Relaxed crystal structures

Ni9Ge (P4/m), relaxed in r2SCAN:
{"group": "P4/m", "cell": {"a": 5.522, "c": 3.521}, "sites": [["Ge", "1a", 0, 0, 0], ["Ni", "1d", 0.5, 0.5, 0.5], ["Ni", "4j", 0.2009, 0.3982, 0], ["Ni", "4k", 0.3037, 0.103, 0.5]]}

Ni9Ge (P4/mmm), relaxed in r2SCAN:
{"group": "P4/mmm", "cell": {"a": 3.507, "c": 17.472}, "sites": [["Ge", "2g", 0, 0, 0.1024], ["Ni", "2f", 0, 0.5, 0], ["Ni", "2h", 0.5, 0.5, 0.1015], ["Ni", "4i", 0, 0.5, 0.2041], ["Ni", "2g", 0, 0, 0.3041], ["Ni", "2h", 0.5, 0.5, 0.3021], ["Ni", "4i", 0, 0.5, 0.4012], ["Ni", "1b", 0, 0, 0.5], ["Ni", "1d", 0.5, 0.5, 0.5]]}

Ni9Ge (P4/mmm), relaxed in r2SCAN:
{"group": "P4/mmm", "cell": {"a": 2.542, "c": 16.807}, "sites": [["Ge", "1a", 0, 0, 0], ["Ni", "2h", 0.5, 0.5, 0.0992], ["Ni", "2g", 0, 0, 0.2031], ["Ni", "2h", 0.5, 0.5, 0.3011], ["Ni", "2g", 0, 0, 0.4003], ["Ni", "1d", 0.5, 0.5, 0.5]]}

NiGe35Si4 (I-4), relaxed in r2SCAN:
{"group": "I-4", "cell": {"a": 12.616, "c": 11.19}, "sites": [["Ni", "2a", 0, 0, 0], ["Si", "8g", 0.1406, 0.0479, 0.1073], ["Ge", "2b", 0, 0, 0.5], ["Ge", "2c", 0, 0.5, 0.25], ["Ge", "2d", 0, 0.5, 0.75], ["Ge", "8g", 0.2984, 0.102, 0.0026], ["Ge", "8g", 0.4007, 0.7986, -0.0018], ["Ge", "8g", 0.197, 0.9057, 0.2409], ["Ge", "8g", 0.1009, 0.1941, 0.2417], ["Ge", "8g", 0.4508, 0.153, 0.1277], ["Ge", "8g", 0.7484, 0.2507, 0.1268], ["Ge", "8g", 0.0487, 0.3493, 0.1236], ["Ge", "8g", 0.3517, 0.4506, 0.1295]]}

Ni9Ge (Amm2), relaxed in r2SCAN:
{"group": "Amm2", "cell": {"a": 4.058, "b": 12.386, "c": 4.276}, "sites": [["Ge", "2a", 0, 0, 0], ["Ni", "4d", 0, 0.1001, 0.5009], ["Ni", "4d", 0, 0.2027, 0.0002], ["Ni", "2b", 0.5, 0, 0.3345], ["Ni", "4e", 0.5, 0.1024, 0.8309], ["Ni", "4e", 0.5, 0.2013, 0.3387]]}

Ni9Ge (P4/mmm), relaxed in PBEsol:
{"group": "P4/mmm", "cell": {"a": 2.535, "c": 16.712}, "sites": [["Ge", "1a", 0, 0, 0], ["Ni", "2h", 0.5, 0.5, 0.1], ["Ni", "2g", 0, 0, 0.2036], ["Ni", "2h", 0.5, 0.5, 0.3017], ["Ni", "2g", 0, 0, 0.4006], ["Ni", "1d", 0.5, 0.5, 0.5]]}
